Relaxed structures from a DFT study of these cases:
- N on O's site with added H near the interface of amorphous HfO2 on amorphous InGaZn4O7
- N on O's site near the interface of amorphous HfO2 on amorphous InGaZn4O7

They can include metastable forms and reference structures, such as a clean host or a free molecule. Learned potentials proposed many of the starting structures, and made any amorphous part.

A periodic cell (Ga11HHf40In11NO156Zn44, charge +4), relaxed in HSE06:
264
Lattice="11 0 0 0 11 0 0 0 26.5684" pbc="T T T"
O 4.421 8.616 0.093
O 2.953 6.503 0.629
O 10.924 7.167 0.563
In 1.541 2.554 0.825
O 6.776 9.011 0.925
O 9.729 9.554 0.856
Zn 0.198 10.829 1.025
Zn 7.332 7.142 1.127
O 6.17 5.573 1.291
Zn 2.881 8.41 1.4
O 5.181 0.021 1.498
Zn 5.892 1.842 1.467
O 1.341 4.502 1.477
O 1.882 9.999 1.488
In 7.996 10.549 1.565
Zn 4.407 6.003 1.949
O 10.897 1.632 1.962
Zn 3.337 0.098 2.157
O 7.827 1.482 2.215
Zn 10.161 7.956 2.213
O 2.65 1.9 2.457
Zn 5.561 9.217 2.53
O 5.371 3.29 2.6
Ga 9.319 2.391 2.716
O 8.886 4.147 2.679
Zn 6.912 4.399 2.703
O 8.419 7.261 2.799
O 4.28 7.833 2.801
Zn 1.473 5.172 3.256
O 3.452 5.466 3.633
O 7.082 10 3.591
Zn 0.987 1.853 3.687
O 0.096 6.475 3.68
In 3.728 3.236 3.768
O 10.284 9.143 3.932
O 4.016 10.533 3.974
In 9.03 5.703 4.138
Zn 5.779 0.234 4.429
Zn 8.206 8.652 4.429
O 9.951 1.863 4.452
O 1.722 3.519 4.455
Ga 3.721 7.141 4.481
O 7.07 4.88 4.635
O 2.211 8.309 4.605
Zn 10.142 10.929 4.684
Ga 0.418 7.907 4.791
O 1.292 0.305 5.063
O 5.002 2.066 5.058
Ga 2.742 10.022 5.13
Zn 6.348 3.365 5.49
O 8.25 7.18 5.704
O 5.046 7.391 5.708
O 9.979 4.913 5.882
Zn 0.965 4.604 5.956
Zn 9.522 3.013 6.063
Zn 6.503 6.133 6.096
O 8.936 10.437 6.119
O 6.009 10.856 6.421
O 2.229 5.94 6.476
Ga 1.188 1.317 6.629
O 0.044 7.873 6.579
Zn 4.666 1.319 6.807
O 7.734 2.408 6.763
Zn 5.357 8.983 6.771
O 3.346 9.564 6.831
Ga 7.695 0.498 6.929
O 5.353 4.469 6.94
O 0.38 2.904 6.959
In 9.427 6.503 7.344
Zn 10.177 9.506 7.326
O 2.844 1.151 7.418
Zn 3.677 5.206 7.49
Zn 1.852 7.468 7.643
O 0.257 0.143 7.727
O 7.596 5.496 8.089
In 6.599 3.608 8.437
O 6.351 8.302 8.414
Ga 2.614 10.404 8.365
O 5.193 2.005 8.621
O 7.713 0.225 8.735
Zn 0.583 3.822 8.748
O 10.661 5.535 8.774
O 9.437 8.353 8.765
O 3.515 6.801 8.885
O 1.535 8.967 8.87
O 2.555 4.034 9.018
Zn 3.283 2.259 9.245
Ga 0.225 0.842 9.43
Zn 4.603 8.295 9.434
Zn 5.787 0.412 9.521
O 4.182 10.195 9.523
In 6.668 6.41 9.705
In 7.769 9.291 9.749
O 2.036 0.719 9.823
O 10.606 2.485 9.825
O 5.307 4.817 10.176
In 10.983 8.869 10.293
Zn 8.298 1.267 10.438
O 7.34 3.002 10.447
O 10.091 10.828 10.417
In 3.248 5.475 10.451
Ga 10.254 5.873 10.505
O 8.393 6.049 10.928
O 5.915 7.958 10.931
O 6.92 10.889 11.044
O 0.479 7.061 11.177
O 4.024 1.828 11.349
Zn 5.508 3.192 11.325
In 3.264 10.77 11.353
O 8.92 8.826 11.5
Zn 8.41 4.167 11.609
O 10.408 4.442 11.702
Zn 10.691 2.494 11.775
O 1.501 9.728 11.821
O 2.294 4.523 12.097
O 3.626 6.868 12.19
Zn 2.564 2.631 12.334
Zn 9.427 10.526 12.29
O 9.041 1.481 12.492
Zn 8.32 7.34 12.527
Zn 1.954 7.949 12.467
Ga 5.076 7.935 12.643
O 4.598 9.814 12.748
Zn 6.474 10.475 12.818
O 0.955 1.656 12.98
Zn 0.521 5.305 13.08
O 5.168 3.956 13.231
O 6.549 7.04 13.417
O 8.196 4.04 13.55
Zn 3.491 5.269 13.45
Zn 1.083 10.614 13.677
O 6.036 1.082 13.932
Zn 6.574 5.121 13.876
O 9.517 6.597 13.884
O 1.286 6.88 13.96
O 10.208 9.881 13.994
Ga 8.595 2.327 14.109
O 2.933 2.603 14.336
O 2.342 9.266 14.338
O 7.319 9.545 14.278
Zn 10.719 7.993 14.453
O 10.878 4.043 14.588
Hf 4.844 2.58 14.732
O 4.604 8.028 14.825
N 6.913 1.677 14.867
Zn 4.08 9.969 14.857
Hf 1.005 2.399 15.018
Hf 9.318 5.188 15.314
O 3.119 5.573 15.269
O 9.703 1.569 15.434
Hf 8.86 10.26 15.445
O 1.225 0.488 15.538
Hf 2.562 7.575 15.547
Hf 6.646 7.826 15.482
O 7.306 5.829 15.568
O 7.243 0.83 15.968
O 4.434 0.797 16.114
O 8.597 8.312 16.094
O 8.259 3.704 16.246
O 5.071 3.892 16.16
O 0.693 8.151 16.269
H 3.599 0.906 16.621
O 1.807 3.275 16.711
O 5.947 9.357 16.83
O 10.127 10.026 16.944
O 3.03 9.219 16.963
Hf 3.314 4.741 17.09
O 9.829 5.995 17.056
O 5.734 6.801 17.088
Hf 1.277 10.336 17.179
Hf 8.886 2.172 17.423
Hf 6.662 4.864 17.406
O 3.076 6.707 17.547
Hf 10.167 7.936 17.587
Hf 5.915 0.236 17.661
Hf 4.604 8.154 18.009
O 2.179 0.863 18.089
O 10.51 1.045 18.249
O 10.242 3.53 18.212
O 7.811 0.443 18.383
O 7.343 3.076 18.418
Hf 1.013 2.426 18.548
O 4.851 4.567 18.49
O 7.72 5.964 18.776
O 8.769 8.697 18.893
O 0.428 9.323 18.869
O 4.839 10.073 18.907
O 5.248 1.646 19.144
O 2.3 4.152 19.081
O 0.165 6.637 19.176
Hf 9.535 5.191 19.267
Hf 9.5 10.598 19.482
O 5.556 7.603 19.772
Hf 4.207 3.497 20.084
Hf 1.613 5.709 20.335
Hf 7.64 7.771 20.277
Hf 7.2 2.202 20.355
Hf 4.404 0.169 20.508
O 8.997 1.286 20.543
O 0.653 2.214 20.525
O 8.595 3.822 20.527
O 2.668 7.545 20.599
O 2.447 10.578 20.605
Hf 1.236 9.022 20.688
O 10.865 4.741 20.871
O 3.38 1.898 21.043
O 8.954 6.519 20.985
O 5.884 3.59 21.105
O 10.865 10.517 21.088
O 8.379 9.623 21.177
O 6.238 0.601 21.306
O 3.443 4.989 21.271
Hf 9.967 2.826 21.615
Hf 4.679 7.5 21.66
O 4.697 9.587 21.812
Hf 1.62 1.015 21.867
O 10.982 7.993 22.062
O 6.69 8.117 22.128
O 1.345 5.908 22.419
O 5.761 5.987 22.546
O 7.807 2.577 22.6
Hf 10.079 5.995 22.607
Hf 6.557 10.146 22.691
Hf 9.873 9.891 22.834
O 1.67 3.147 22.903
O 1.658 9.654 22.895
O 10.835 1.246 22.952
Hf 6.538 4.18 23
Hf 2.868 4.603 23.226
O 10.237 4.004 23.272
O 3.558 7.345 23.343
O 8.21 5.54 23.481
Hf 1.511 7.683 23.541
O 8.286 10.934 23.505
O 4.611 3.55 23.631
O 2.544 0.938 23.686
O 8.869 8.262 23.72
O 5.738 0.669 24.144
Hf 7.08 7.185 24.086
O 10.903 6.749 24.527
O 6.059 8.977 24.46
Hf 0.448 2.521 24.551
Hf 7.727 1.524 24.654
O 10.82 9.683 24.68
O 2.39 5.751 24.846
Hf 4.106 1.904 24.853
Hf 1.891 10.465 24.92
O 7.183 3.596 24.953
Zn 9.106 4.166 24.995
O 9.509 2.116 25.146
O 5.595 6.125 25.177
O 2.169 8.469 25.288
O 2.39 2.973 25.489
Hf 3.91 7.172 25.454
Hf 9.833 8.173 25.678
O 3.683 0.061 25.755
O 10.958 4.145 25.791
O 8.151 7.119 25.892
O 0.869 0.916 25.974
Hf 5.563 10.196 26.096
O 7.303 0.364 26.25
Zn 5.92 4.432 26.266
O 5.138 2.622 26.371
Hf 1.073 5.689 26.458

A periodic cell (Ga11HHf40In11NO156Zn44, charge +3, net moment 1 μB), relaxed in HSE06:
264
Lattice="11 0 0 0 11 0 0 0 26.5684" pbc="T T T"
O 4.444 8.67 0.002
O 3.002 6.502 0.567
O 10.984 7.179 0.551
In 1.481 2.617 0.833
O 6.794 9.009 0.874
O 9.725 9.542 0.913
Zn 0.108 10.892 1.009
Zn 7.343 7.141 1.092
O 1.918 10.077 1.072
O 6.17 5.585 1.299
Zn 2.881 8.436 1.261
Zn 5.894 1.853 1.442
O 1.328 4.566 1.446
O 5.199 0.025 1.466
In 7.977 10.546 1.572
Zn 4.387 5.991 1.912
Zn 3.328 0.125 2.022
O 10.843 1.645 1.997
Zn 10.143 7.921 2.199
O 7.777 1.467 2.27
O 2.599 1.887 2.437
Zn 5.54 9.205 2.43
O 5.322 3.294 2.575
O 8.847 4.138 2.677
Zn 6.871 4.391 2.7
O 4.216 7.864 2.713
Ga 9.266 2.384 2.754
O 8.398 7.247 2.79
Zn 1.437 5.195 3.231
O 3.418 5.483 3.601
O 7.024 9.964 3.567
Zn 0.949 1.844 3.691
In 3.682 3.228 3.739
O 0.049 6.471 3.684
O 10.246 9.137 3.94
O 3.918 10.553 3.889
In 8.987 5.686 4.13
Zn 5.704 0.207 4.369
O 1.679 3.527 4.419
Ga 3.683 7.178 4.395
Zn 8.155 8.628 4.409
O 9.894 1.849 4.482
O 7.029 4.841 4.632
O 2.155 8.312 4.55
Zn 10.07 10.916 4.697
Ga 0.371 7.899 4.8
O 1.23 0.296 5.046
O 4.94 2.053 5.034
Ga 2.686 10.027 5.085
Zn 6.287 3.34 5.5
O 5.005 7.401 5.621
O 8.194 7.153 5.687
Zn 0.908 4.571 5.933
O 9.927 4.884 5.868
Zn 6.433 6.12 6.046
Zn 9.453 2.992 6.085
O 8.854 10.403 6.118
O 5.945 10.83 6.362
O 2.14 5.9 6.515
Ga 1.12 1.285 6.627
O 10.982 7.851 6.583
Zn 5.299 8.967 6.723
Zn 4.592 1.267 6.768
O 7.674 2.365 6.773
O 3.288 9.565 6.78
Ga 7.611 0.456 6.938
O 0.327 2.88 6.946
O 5.315 4.486 6.934
In 9.383 6.467 7.322
Zn 10.084 9.471 7.326
O 2.776 1.125 7.406
Zn 3.617 5.174 7.49
O 0.163 0.116 7.707
Zn 1.736 7.372 7.725
O 7.614 5.397 8.057
O 6.289 8.25 8.321
Ga 2.553 10.349 8.338
In 6.535 3.552 8.439
O 5.16 1.949 8.553
Zn 0.568 3.804 8.724
O 7.623 0.159 8.752
O 10.658 5.53 8.752
O 9.346 8.318 8.762
O 3.45 6.747 8.916
O 1.457 8.927 8.887
O 2.53 3.994 8.991
Zn 3.246 2.213 9.227
Ga 0.154 0.815 9.412
Zn 4.572 8.24 9.371
Zn 5.714 0.397 9.546
O 4.139 10.146 9.457
In 6.676 6.317 9.625
O 1.957 0.632 9.783
O 10.604 2.478 9.814
In 7.645 9.225 9.761
O 5.309 4.738 10.118
In 10.865 8.858 10.299
Zn 8.224 1.239 10.448
O 10.024 10.818 10.423
O 7.312 2.976 10.461
In 3.263 5.357 10.467
Ga 10.213 5.82 10.485
O 5.992 7.861 10.815
O 8.367 6.006 10.913
O 0.425 7.044 11.136
O 6.837 10.894 11.114
O 3.95 1.838 11.171
In 3.205 10.757 11.294
Zn 5.498 3.17 11.397
O 8.848 8.782 11.484
Zn 8.363 4.149 11.66
O 10.375 4.434 11.718
Zn 10.701 2.497 11.761
O 1.495 9.682 11.919
O 2.251 4.473 12.124
O 3.645 6.688 12.149
Zn 2.005 7.821 12.184
Zn 9.23 10.513 12.266
Zn 2.638 2.572 12.384
O 4.45 9.489 12.41
O 9.018 1.501 12.471
Zn 8.249 7.281 12.53
Ga 5.103 7.755 12.476
Zn 6.144 10.609 12.868
O 0.961 1.687 12.988
Zn 0.546 5.352 13.053
O 5.182 3.803 13.258
O 6.481 6.969 13.437
O 8.174 4.064 13.608
Zn 3.472 4.99 13.613
Zn 0.971 10.735 13.634
O 4.732 0.678 13.741
O 1.369 7.032 13.837
O 9.518 6.649 13.873
O 10.119 9.906 13.928
Ga 8.565 2.326 14.093
Zn 6.447 5.002 14.071
Zn 10.748 8.043 14.339
O 7.14 9.623 14.253
O 2.899 2.883 14.363
Zn 3.986 10.033 14.388
O 10.916 4.232 14.617
O 4.478 8.127 14.746
O 2.147 9.587 14.793
Hf 4.755 2.297 14.941
N 6.959 1.631 14.962
Hf 0.993 2.557 15.025
Hf 9.275 5.252 15.323
O 9.726 1.749 15.425
O 3.072 5.648 15.417
Hf 8.753 10.211 15.388
Hf 2.581 7.606 15.459
Hf 6.476 7.856 15.506
O 1.141 0.697 15.575
O 7.279 5.919 15.626
O 7.321 0.867 16.027
O 5.144 3.984 16.077
O 8.464 8.351 16.085
O 0.66 8.033 16.202
O 8.227 3.78 16.302
O 4.556 1.131 16.554
O 10.204 9.993 16.709
O 1.838 3.261 16.77
Hf 1.286 10.16 16.818
O 5.89 9.298 16.921
O 5.455 6.732 17.033
O 9.83 6.019 17.083
O 2.939 8.85 17.146
Hf 3.387 4.67 17.191
Hf 8.891 2.175 17.413
Hf 6.663 4.822 17.426
H 3.02 0.967 17.514
Hf 10.14 7.973 17.552
Hf 5.861 0.216 17.724
O 2.21 0.721 18.012
O 10.477 1.032 18.234
O 10.301 3.529 18.191
O 2.985 6.345 18.234
Hf 4.529 8.079 18.167
O 7.834 0.485 18.423
Hf 0.984 2.389 18.527
O 7.395 3.09 18.467
O 4.939 4.377 18.524
O 0.421 9.397 18.703
O 7.745 6.009 18.771
O 8.782 8.767 18.869
O 4.782 10.041 18.973
O 2.399 3.918 19.127
Hf 9.597 5.219 19.248
O 0.21 6.784 19.172
O 5.287 1.615 19.303
Hf 9.501 10.651 19.518
O 5.659 7.572 19.813
Hf 4.251 3.369 20.133
Hf 1.847 5.777 20.068
Hf 7.718 7.764 20.261
Hf 7.266 2.213 20.42
O 0.776 2.095 20.5
O 8.707 3.845 20.534
Hf 1.207 8.976 20.479
Hf 4.48 0.102 20.623
O 9.075 1.313 20.6
O 2.783 7.648 20.592
O 2.501 10.477 20.631
O 0.045 4.733 20.716
O 9.072 6.524 20.935
O 10.947 10.5 21.046
O 5.941 3.608 21.129
O 3.464 1.788 21.228
O 3.542 5.035 21.186
O 8.457 9.637 21.206
O 6.363 0.549 21.328
Hf 10.147 2.849 21.541
Hf 4.769 7.506 21.679
Hf 1.675 0.872 21.933
O 4.813 9.565 21.905
O 0.037 8.072 22.026
O 6.807 8.075 22.114
O 1.435 6.004 22.297
Hf 10.241 5.989 22.508
O 7.806 2.588 22.613
O 5.79 6.005 22.605
Hf 6.748 10.102 22.682
O 10.863 1.255 22.909
O 1.724 3.201 22.875
Hf 10.029 9.948 22.878
Hf 6.582 4.198 23.014
O 1.588 9.805 23.02
Hf 2.907 4.668 23.118
O 10.335 4.034 23.185
O 3.619 7.436 23.339
O 8.312 5.57 23.436
Hf 1.588 7.769 23.468
O 8.397 10.981 23.514
O 4.636 3.587 23.617
O 8.925 8.355 23.756
O 2.386 1.027 23.863
Hf 7.187 7.182 24.094
O 5.799 0.68 24.171
O 6.177 8.985 24.446
Hf 0.548 2.514 24.512
O 10.983 6.8 24.46
Hf 7.78 1.562 24.629
O 2.462 5.764 24.769
O 10.816 9.787 24.809
Hf 4.109 1.97 24.852
Zn 9.183 4.203 24.907
O 7.239 3.639 24.955
O 9.572 2.175 25.079
O 5.675 6.164 25.2
Hf 1.9 10.479 25.154
O 2.158 8.434 25.289
Hf 3.971 7.181 25.404
O 2.439 3.02 25.552
O 3.76 0.122 25.746
O 0.028 4.177 25.721
Hf 9.894 8.188 25.668
O 8.234 7.093 25.899
Hf 5.632 10.247 26.009
O 0.834 1.011 26.052
O 7.362 0.408 26.261
Zn 5.966 4.456 26.255
O 5.177 2.659 26.356
Hf 1.13 5.722 26.373

A periodic cell (Ga11HHf40In11NO156Zn44, charge +3, net moment 1 μB), relaxed in HSE06:
264
Lattice="11 0 0 0 11 0 0 0 26.5684" pbc="T T T"
O 4.393 8.614 0.095
O 10.925 7.144 0.531
O 2.949 6.483 0.623
In 1.537 2.502 0.849
O 9.725 9.519 0.844
O 6.76 8.979 0.909
Zn 0.204 10.784 1.022
Zn 7.327 7.112 1.088
O 6.173 5.543 1.289
Zn 5.896 1.806 1.44
Zn 2.868 8.374 1.414
O 1.338 4.462 1.467
In 7.987 10.509 1.542
O 5.177 10.989 1.492
O 1.86 9.95 1.566
Zn 4.41 5.98 1.938
O 10.904 1.577 1.982
Zn 3.343 0.048 2.168
O 7.822 1.426 2.239
Zn 10.17 7.923 2.181
O 2.655 1.843 2.468
Zn 5.543 9.171 2.517
O 5.386 3.247 2.584
O 8.909 4.086 2.638
Ga 9.324 2.327 2.726
Zn 6.929 4.353 2.679
O 8.436 7.197 2.753
O 4.257 7.789 2.815
Zn 1.484 5.121 3.246
O 3.464 5.402 3.603
O 0.119 6.458 3.635
O 7.094 9.933 3.575
Zn 0.995 1.767 3.714
In 3.746 3.182 3.752
O 10.261 9.111 3.938
O 4.055 10.494 3.977
In 9.072 5.634 4.089
Zn 5.835 0.195 4.42
O 1.733 3.457 4.429
Zn 8.196 8.55 4.354
O 9.937 1.792 4.467
Ga 3.702 7.055 4.505
O 7.128 4.79 4.616
O 2.224 8.279 4.648
Zn 10.079 10.868 4.748
Ga 0.424 7.885 4.759
O 5.036 2.005 5.027
O 1.296 0.242 5.098
Ga 2.777 9.995 5.137
Zn 6.382 3.291 5.479
O 8.295 7.109 5.641
O 5.092 7.334 5.654
O 10.034 4.842 5.826
Zn 1.016 4.521 5.944
Zn 9.541 2.952 6.081
Zn 6.538 6.063 6.057
O 2.327 5.889 6.317
O 8.96 10.379 6.259
O 6.084 10.823 6.422
O 0.076 7.793 6.554
Ga 1.171 1.237 6.678
Zn 5.429 8.948 6.668
Zn 4.676 1.242 6.764
O 7.779 2.326 6.819
O 3.466 9.586 6.817
O 5.382 4.416 6.882
O 0.39 2.851 6.958
Ga 7.721 0.439 7.065
In 9.479 6.418 7.267
O 2.855 1.121 7.407
Zn 10.269 9.412 7.369
Zn 3.684 5.093 7.459
Zn 1.951 7.374 7.52
O 0.204 0.104 7.773
O 7.651 5.422 7.957
O 6.409 8.239 8.273
In 6.592 3.535 8.405
Ga 2.737 10.39 8.397
O 5.222 1.936 8.526
O 10.691 5.488 8.735
O 1.675 8.88 8.711
Zn 0.575 3.75 8.774
O 3.541 6.705 8.817
O 9.569 8.215 8.827
O 7.675 0.121 8.939
O 2.552 4.011 8.88
Zn 3.272 2.236 9.191
Zn 4.595 8.249 9.279
Ga 0.241 0.742 9.506
In 6.634 6.26 9.53
Zn 5.743 0.39 9.552
In 7.855 9.101 9.589
O 4.244 10.137 9.571
O 2.049 0.565 9.798
O 10.666 2.396 9.869
O 5.327 4.693 10.082
O 7.448 3.136 10.337
In 0.383 8.852 10.269
In 3.322 5.344 10.411
Ga 10.151 5.943 10.396
O 10.199 10.558 10.452
Zn 8.128 1.347 10.603
O 5.901 7.762 10.7
O 8.323 6.19 10.871
O 3.839 1.992 11.098
O 0.214 7.126 11.297
O 6.378 0.747 11.372
Zn 5.639 2.819 11.358
In 3.452 10.914 11.517
Zn 8.31 4.293 11.634
O 10.284 4.492 11.605
O 8.084 9.208 11.676
Zn 10.681 2.584 11.801
O 1.681 9.737 11.818
O 2.144 4.531 11.937
O 3.559 6.76 12.153
Zn 9.467 10.517 12.242
Zn 2.548 2.678 12.33
Ga 5.115 7.691 12.335
O 9.041 1.484 12.438
Zn 8.17 7.402 12.502
O 4.73 9.471 12.534
Zn 2.121 8.059 12.648
Zn 6.55 10.302 12.623
O 0.934 1.703 13.006
Zn 0.201 5.524 12.975
O 5.378 3.526 13.188
Zn 2.894 5.317 13.522
O 6.386 6.994 13.461
O 3.988 0.739 13.634
O 8.149 4.054 13.558
Zn 1.122 10.718 13.713
O 9.458 6.645 13.781
O 10.182 9.895 13.939
Zn 6.353 4.969 13.994
O 1.267 6.856 13.95
Ga 8.451 2.299 14.057
O 2.783 3.136 14.314
O 2.271 9.249 14.348
Zn 10.698 8.014 14.422
O 7.156 9.675 14.361
Zn 4.1 9.986 14.443
O 10.796 4.125 14.562
Hf 4.637 2.363 14.662
N 6.81 1.568 14.885
Hf 0.969 2.539 14.991
Hf 9.216 5.229 15.278
O 3.156 5.774 15.306
O 4.508 8.275 15.327
O 9.584 1.565 15.388
Hf 8.818 10.302 15.393
O 7.235 5.862 15.527
Hf 6.565 7.877 15.524
O 1.185 0.607 15.554
Hf 2.5 7.693 15.707
O 7.179 0.914 16.005
O 5.04 3.951 16.023
O 8.579 8.323 15.999
O 8.208 3.731 16.224
O 0.569 8.213 16.237
O 4.457 1.112 16.469
O 1.755 3.373 16.724
H 3.601 1.118 16.966
Hf 3.338 4.766 17.017
O 9.738 6.027 17.033
O 6.102 9.41 17.009
O 9.998 10.099 16.956
O 5.744 6.815 17.133
O 2.809 9.262 17.189
Hf 1.171 10.497 17.239
Hf 8.867 2.207 17.402
Hf 6.603 4.873 17.363
O 3.074 6.718 17.616
Hf 10.075 7.975 17.557
Hf 5.893 0.289 17.728
Hf 4.575 8.251 17.956
O 2.175 0.986 18.112
O 10.538 1.072 18.232
O 10.2 3.563 18.198
O 7.808 0.565 18.443
O 7.335 3.127 18.411
O 4.836 4.531 18.446
Hf 0.994 2.527 18.553
O 7.673 5.996 18.794
O 8.679 8.74 18.862
O 0.306 9.379 18.88
O 4.749 10.143 18.93
O 2.29 4.178 19.107
O 0.124 6.665 19.14
O 5.258 1.698 19.249
Hf 9.485 5.224 19.258
Hf 9.462 10.623 19.48
O 5.491 7.651 19.752
Hf 4.2 3.515 20.07
Hf 7.582 7.766 20.226
Hf 7.189 2.216 20.343
Hf 1.592 5.756 20.295
O 0.628 2.266 20.535
O 8.568 3.848 20.537
Hf 4.379 0.202 20.556
O 8.993 1.308 20.572
O 2.618 7.586 20.628
O 2.41 10.622 20.597
Hf 1.201 9.064 20.662
O 10.839 4.782 20.851
O 8.926 6.552 20.967
O 3.355 1.939 21.069
O 5.874 3.614 21.109
O 10.844 10.559 21.101
O 3.457 5.059 21.242
O 8.367 9.632 21.173
O 6.241 0.6 21.326
Hf 9.943 2.852 21.618
Hf 4.645 7.507 21.637
O 4.663 9.599 21.835
Hf 1.588 1.056 21.856
O 10.956 8.019 22.038
O 6.66 8.12 22.099
O 1.324 5.925 22.391
O 7.789 2.583 22.616
O 5.737 6 22.558
Hf 10.061 6.012 22.576
Hf 6.543 10.138 22.684
Hf 9.838 9.889 22.811
O 1.678 3.185 22.934
O 1.653 9.66 22.88
O 10.824 1.286 22.961
Hf 6.52 4.185 22.995
Hf 2.877 4.654 23.184
O 10.228 4.026 23.269
O 3.535 7.322 23.335
O 8.189 5.539 23.456
Hf 1.494 7.697 23.506
O 8.264 10.93 23.516
O 4.593 3.561 23.638
O 2.526 0.95 23.674
O 8.839 8.255 23.699
Hf 7.05 7.177 24.057
O 5.713 0.662 24.156
O 10.892 6.753 24.49
O 6.034 8.965 24.456
Hf 7.709 1.53 24.649
Hf 0.436 2.537 24.559
O 10.8 9.67 24.654
Hf 4.076 1.91 24.846
O 2.382 5.732 24.842
Hf 1.867 10.464 24.885
O 7.167 3.603 24.954
Zn 9.084 4.179 24.977
O 9.49 2.12 25.146
O 5.576 6.128 25.183
O 2.154 8.471 25.266
Hf 3.886 7.172 25.446
O 2.363 2.941 25.535
Hf 9.824 8.15 25.644
O 3.653 0.055 25.748
O 10.925 4.152 25.786
O 8.146 7.091 25.862
O 0.843 0.885 25.974
Hf 5.535 10.193 26.079
O 7.277 0.365 26.255
Zn 5.898 4.422 26.255
O 5.123 2.609 26.365
Hf 1.073 5.657 26.452
